Relaxed structures: P63/mmc Tl(0001) on Pmmn Cu3Ge(100)

9 cells of Tl(0001) on 4 of Cu3Ge(100), with [1-210] along [010]; the film is strained by −0.6% and −0.6% in the plane and +0.8% along its normal. The learned potential PET-MAD placed the film on the substrate, for up to three pairs of terminations. DFT then relaxed up to 6 Å on each side of the interface, with the rest of the substrate held and the rest of the film rigid, and the same atoms of each slab alone.

The interface (Cu72Ge24Tl45), relaxed in r2SCAN+rVV10:
141
Lattice="0 10.4363 0 -9.0388 -5.2182 0 0 0 38.4" pbc="T T F"
Ge -5.293 -2.605 7.031
Ge -5.293 2.613 7.031
Ge -0.773 2.613 7.031
Ge -0.773 7.831 7.031
Cu -7.527 -3.892 7.177
Cu -7.529 -1.321 7.178
Cu -3.01 -1.321 7.178
Cu -5.272 0.004 7.164
Cu -0.752 0.004 7.164
Cu -7.527 1.326 7.177
Cu -3.007 1.326 7.177
Cu -7.529 3.897 7.178
Cu -3.01 3.897 7.178
Cu -5.272 5.222 7.164
Cu -0.752 5.222 7.164
Cu -3.007 6.544 7.177
Cu -8.327 -2.607 9.242
Cu -6.021 -1.327 9.229
Ge -8.24 0.003 9.198
Ge -3.721 0.003 9.198
Cu -6.022 1.332 9.231
Cu -1.502 1.333 9.231
Cu -8.327 2.611 9.242
Cu -3.807 2.611 9.242
Cu -6.021 3.891 9.229
Cu -1.502 3.891 9.229
Ge -8.24 5.221 9.198
Ge -3.721 5.221 9.198
Cu -6.022 6.551 9.231
Cu -1.502 6.551 9.231
Cu -3.807 7.829 9.242
Cu -1.502 9.109 9.229
Cu -7.518 -3.92 11.285
Ge -5.298 -2.609 11.314
Cu -7.519 -1.297 11.284
Cu -2.999 -1.297 11.284
Cu -5.252 0 11.282
Cu -0.733 0 11.282
Cu -7.518 1.298 11.285
Cu -2.998 1.298 11.285
Ge -5.298 2.609 11.314
Ge -0.779 2.609 11.314
Cu -7.519 3.921 11.284
Cu -2.999 3.921 11.284
Cu -5.252 5.218 11.282
Cu -0.733 5.218 11.282
Cu -2.998 6.516 11.285
Ge -0.779 7.827 11.314
Cu -8.282 -2.606 13.382
Cu -6.045 -1.311 13.381
Ge -8.244 0.003 13.355
Ge -3.737 -0.002 13.351
Cu -6.024 1.306 13.38
Cu -1.508 1.313 13.364
Cu -8.283 2.606 13.383
Cu -3.773 2.612 13.373
Cu -6.045 3.9 13.375
Cu -1.528 3.909 13.368
Ge -8.24 5.217 13.353
Ge -3.734 5.221 13.352
Cu -6.018 6.527 13.375
Cu -1.511 6.519 13.373
Cu -3.77 7.828 13.377
Cu -1.528 9.113 13.365
Cu -7.496 -3.929 15.441
Cu -2.999 -1.292 15.432
Cu -0.715 -0.005 15.398
Cu -3.003 1.291 15.419
Ge -0.779 2.631 15.448
Cu -2.983 3.923 15.447
Cu -5.235 5.212 15.444
Ge -5.293 -2.607 15.49
Cu -7.499 -1.288 15.458
Cu -5.256 -0.004 15.479
Cu -7.503 1.29 15.461
Ge -5.294 2.604 15.485
Cu -7.491 3.924 15.458
Cu -0.725 5.217 15.456
Cu -2.985 6.514 15.452
Ge -0.772 7.808 15.459
Cu -8.287 -2.635 17.512
Ge -3.715 0 17.545
Cu -1.496 1.302 17.462
Cu -8.284 2.63 17.542
Cu -3.731 2.59 17.54
Ge -8.287 5.219 17.533
Ge -3.734 5.208 17.53
Cu -1.492 9.143 17.479
Cu -6.044 -1.326 17.602
Ge -8.271 -0.01 17.552
Cu -6.037 1.319 17.599
Cu -6.027 3.908 17.57
Cu -1.502 3.894 17.579
Cu -6.045 6.518 17.554
Cu -1.506 6.539 17.595
Cu -3.739 7.839 17.56
Tl -7.871 -1.895 20.148
Tl -1.857 1.65 20.092
Tl -4.853 3.285 20.053
Tl -4.833 6.94 20.058
Tl -1.836 8.588 20.084
Tl -4.994 -0.128 20.219
Tl -7.841 1.714 20.166
Tl -1.811 5.14 20.155
Tl -7.679 5.118 20.353
Tl -3.86 5.178 22.847
Tl -3.803 -1.793 22.907
Tl -6.884 -0.033 22.945
Tl -0.819 -0.044 22.899
Tl -3.808 1.706 22.897
Tl -0.837 3.427 22.931
Tl -0.829 6.93 22.919
Tl -6.806 -3.469 23.003
Tl -6.801 3.412 23.036
Tl -7.835 -1.76 25.703
Tl -4.822 -0.021 25.703
Tl -7.835 1.718 25.703
Tl -1.809 1.718 25.703
Tl -4.822 3.458 25.703
Tl -7.835 5.197 25.703
Tl -1.809 5.197 25.703
Tl -4.822 6.937 25.703
Tl -1.809 8.676 25.703
Tl -6.828 -3.503 28.484
Tl -3.815 -1.763 28.484
Tl -6.828 -0.024 28.484
Tl -0.802 -0.024 28.484
Tl -3.815 1.716 28.484
Tl -6.828 3.455 28.484
Tl -0.802 3.455 28.484
Tl -3.815 5.194 28.484
Tl -0.802 6.934 28.484
Tl -7.832 -1.761 31.307
Tl -4.819 -0.021 31.307
Tl -7.832 1.718 31.307
Tl -1.806 1.718 31.307
Tl -4.819 3.457 31.307
Tl -7.832 5.197 31.307
Tl -1.806 5.197 31.307
Tl -4.819 6.936 31.307
Tl -1.806 8.675 31.307

The strained slab of P63/mmc Tl(0001) alone (Tl45), relaxed in r2SCAN+rVV10:
45
Lattice="0 10.4363 0 -9.0388 -5.2182 0 0 0 25.6" pbc="T T F"
Tl -7.894 -1.85 7.324
Tl -4.881 -0.111 7.324
Tl -7.894 1.629 7.324
Tl -1.868 1.629 7.324
Tl -4.881 3.368 7.324
Tl -7.894 5.107 7.324
Tl -1.869 5.107 7.324
Tl -4.881 6.847 7.324
Tl -1.869 8.586 7.324
Tl -6.862 -3.541 10.101
Tl -3.849 -1.801 10.101
Tl -6.862 -0.062 10.101
Tl -0.836 -0.062 10.101
Tl -3.849 1.677 10.101
Tl -6.862 3.417 10.101
Tl -0.836 3.417 10.101
Tl -3.849 5.156 10.101
Tl -0.836 6.896 10.101
Tl -7.856 -1.786 12.8
Tl -4.843 -0.047 12.8
Tl -7.856 1.693 12.8
Tl -1.83 1.693 12.8
Tl -4.843 3.432 12.8
Tl -7.856 5.171 12.8
Tl -1.83 5.171 12.8
Tl -4.843 6.911 12.8
Tl -1.83 8.65 12.8
Tl -6.849 -3.528 15.582
Tl -3.837 -1.789 15.582
Tl -6.849 -0.05 15.582
Tl -0.824 -0.05 15.582
Tl -3.837 1.69 15.582
Tl -6.849 3.429 15.582
Tl -0.824 3.429 15.582
Tl -3.837 5.169 15.582
Tl -0.824 6.908 15.582
Tl -7.853 -1.787 18.405
Tl -4.84 -0.047 18.405
Tl -7.853 1.692 18.405
Tl -1.827 1.692 18.405
Tl -4.84 3.431 18.405
Tl -7.853 5.171 18.405
Tl -1.827 5.171 18.405
Tl -4.84 6.91 18.405
Tl -1.827 8.65 18.405
